Relaxed structures: I41/amd Sn(100) on Cmcm NiB(110)

5 cells of Sn(100) on 8 of NiB(110), with [010] along [001]; the film is strained by +1.4% and −1.3% in the plane and −0.3% along its normal. The learned potential PET-MAD placed the film on the substrate, for up to three pairs of terminations. DFT then relaxed up to 6 Å on each side of the interface, with the rest of the substrate held and the rest of the film rigid, and the same atoms of each slab alone.

The interface (B64Ni64Sn40), relaxed in r2SCAN+rVV10:
168
Lattice="5.918 0 0 0 15.7229 0 0 0 33.6" pbc="T T F"
Ni 2.216 2.685 6.748
Ni 5.175 2.685 6.748
Ni 2.216 6.616 6.748
Ni 5.175 6.616 6.748
Ni 2.216 10.547 6.748
Ni 5.175 10.547 6.748
Ni 2.216 14.478 6.748
Ni 5.175 14.478 6.748
B 2.217 0.739 7.221
B 5.176 0.739 7.221
B 2.217 4.669 7.221
B 5.176 4.669 7.221
B 2.217 8.6 7.221
B 5.176 8.6 7.221
B 2.217 12.531 7.221
B 5.176 12.531 7.221
B 0.736 3.725 7.466
B 3.695 3.725 7.466
B 0.736 7.655 7.466
B 3.695 7.655 7.466
B 0.736 11.586 7.466
B 3.695 11.586 7.466
B 0.736 15.517 7.466
B 3.695 15.517 7.466
Ni 0.738 1.681 8.395
Ni 3.697 1.681 8.395
Ni 0.738 5.612 8.395
Ni 3.697 5.612 8.395
Ni 0.738 9.542 8.395
Ni 3.697 9.542 8.395
Ni 0.738 13.473 8.395
Ni 3.697 13.473 8.395
Ni 2.218 3.68 9.2
Ni 5.177 3.68 9.2
Ni 2.218 7.611 9.2
Ni 5.177 7.611 9.2
Ni 2.218 11.541 9.2
Ni 5.177 11.541 9.2
Ni 2.218 15.472 9.2
Ni 5.177 15.472 9.2
B 2.217 1.727 9.929
B 5.176 1.727 9.929
B 2.217 5.658 9.929
B 5.176 5.658 9.929
B 2.217 9.589 9.929
B 5.176 9.589 9.929
B 2.217 13.519 9.929
B 5.176 13.519 9.929
B 0.737 0.781 10.298
B 3.696 0.781 10.298
B 0.737 4.712 10.298
B 3.696 4.712 10.298
B 0.737 8.642 10.298
B 3.696 8.642 10.298
B 0.737 12.573 10.298
B 3.696 12.573 10.298
Ni 0.74 2.776 11.06
Ni 3.699 2.776 11.06
Ni 0.74 6.707 11.06
Ni 3.699 6.707 11.06
Ni 0.74 10.638 11.06
Ni 3.699 10.638 11.06
Ni 0.74 14.568 11.06
Ni 3.699 14.568 11.06
Ni 2.218 0.791 11.847
Ni 5.177 0.792 11.848
Ni 5.177 8.653 11.85
Ni 2.218 12.58 11.845
Ni 2.218 4.719 11.856
Ni 5.177 4.72 11.852
Ni 2.218 8.654 11.853
Ni 5.177 12.58 11.852
B 5.178 2.783 12.646
B 2.219 6.713 12.634
B 5.178 6.711 12.645
B 2.219 10.647 12.64
B 2.219 14.569 12.641
B 5.178 14.572 12.626
B 2.219 2.781 12.652
B 5.178 10.643 12.655
B 0.743 1.852 13.01
B 3.695 1.852 13.01
B 0.737 5.775 13.005
B 3.701 5.775 13.005
B 0.734 9.709 13.01
B 3.704 9.709 13.01
B 0.745 13.634 13.003
B 3.693 13.634 13.003
Ni 0.733 3.848 13.748
Ni 3.705 3.848 13.748
Ni 0.727 7.779 13.735
Ni 3.711 7.779 13.735
Ni 0.745 11.701 13.742
Ni 3.693 11.701 13.742
Ni 0.748 15.647 13.729
Ni 3.69 15.647 13.729
Ni 2.219 5.764 14.544
Ni 5.178 13.651 14.521
Ni 2.219 1.85 14.597
Ni 5.178 1.867 14.579
Ni 5.178 5.782 14.588
Ni 2.219 9.73 14.551
Ni 5.178 9.706 14.614
Ni 2.219 13.644 14.593
B 2.219 7.715 15.303
B 5.178 15.617 15.295
B 2.219 3.784 15.399
B 5.178 3.822 15.393
B 5.178 11.602 15.43
B 2.219 11.691 15.439
B 2.219 15.604 15.428
B 5.178 7.744 15.471
B 0.736 2.864 15.737
B 3.702 2.864 15.737
B 0.726 6.795 15.691
B 3.713 6.795 15.691
B 0.759 10.723 15.724
B 3.679 10.723 15.725
B 0.742 14.663 15.672
B 3.697 14.663 15.672
Ni 0.691 0.874 16.4
Ni 3.747 0.874 16.4
Ni 0.763 4.833 16.393
Ni 3.676 4.833 16.393
Ni 0.845 8.746 16.376
Ni 3.594 8.746 16.376
Ni 0.657 12.707 16.355
Ni 3.781 12.707 16.355
Sn 2.22 6.584 17.804
Sn 5.178 14.828 17.838
Sn 0.738 2.857 18.248
Sn 3.704 2.856 18.248
Sn 2.22 9.788 18.335
Sn 2.22 0.138 18.416
Sn 5.179 8.69 18.418
Sn 5.179 11.781 18.413
Sn 2.22 12.846 18.417
Sn 5.179 5.586 18.46
Sn 2.227 7.13 20.957
Sn 5.183 14.055 21.014
Sn 5.183 1.413 21.234
Sn 2.225 4.079 21.187
Sn 2.224 0.979 21.254
Sn 5.183 4.511 21.262
Sn 5.185 7.774 21.263
Sn 2.224 10.295 21.277
Sn 2.224 13.472 21.288
Sn 5.183 10.852 21.383
Sn 5.183 2.606 24.146
Sn 2.223 2.972 24.145
Sn 5.183 5.751 24.146
Sn 2.223 6.116 24.145
Sn 5.183 8.896 24.146
Sn 2.223 9.261 24.145
Sn 5.183 12.04 24.146
Sn 2.223 12.405 24.145
Sn 5.183 15.185 24.146
Sn 2.223 15.55 24.145
Sn 2.218 1.179 26.891
Sn 5.178 1.235 26.887
Sn 2.218 4.323 26.891
Sn 5.178 4.38 26.887
Sn 2.218 7.468 26.891
Sn 5.178 7.524 26.887
Sn 2.218 10.613 26.891
Sn 5.178 10.669 26.887
Sn 2.218 13.757 26.891
Sn 5.178 13.813 26.887

The strained slab of I41/amd Sn(100) alone (Sn40), relaxed in r2SCAN+rVV10:
40
Lattice="5.918 0 0 0 15.7229 0 0 0 21.6" pbc="T T F"
Sn 2.22 2.682 6.629
Sn 5.179 2.716 6.631
Sn 2.221 5.827 6.63
Sn 5.18 5.86 6.631
Sn 2.225 8.972 6.633
Sn 5.184 9.004 6.628
Sn 2.226 12.116 6.637
Sn 5.185 12.149 6.625
Sn 2.223 15.261 6.633
Sn 5.182 15.293 6.627
Sn 2.22 1.065 9.297
Sn 5.179 1.187 9.293
Sn 2.219 4.207 9.294
Sn 5.178 4.333 9.296
Sn 2.222 7.352 9.296
Sn 5.18 7.478 9.293
Sn 2.224 10.496 9.299
Sn 5.183 10.623 9.291
Sn 2.223 13.643 9.299
Sn 5.182 13.766 9.291
Sn 5.181 2.511 12.269
Sn 2.221 2.877 12.268
Sn 5.181 5.656 12.269
Sn 2.221 6.021 12.268
Sn 5.181 8.801 12.269
Sn 2.221 9.166 12.268
Sn 5.181 11.945 12.269
Sn 2.221 12.31 12.268
Sn 5.181 15.09 12.269
Sn 2.221 15.455 12.268
Sn 2.216 1.084 15.014
Sn 5.176 1.14 15.01
Sn 2.216 4.229 15.014
Sn 5.176 4.285 15.01
Sn 2.216 7.373 15.014
Sn 5.176 7.429 15.01
Sn 2.216 10.518 15.014
Sn 5.176 10.574 15.01
Sn 2.216 13.662 15.014
Sn 5.176 13.719 15.01
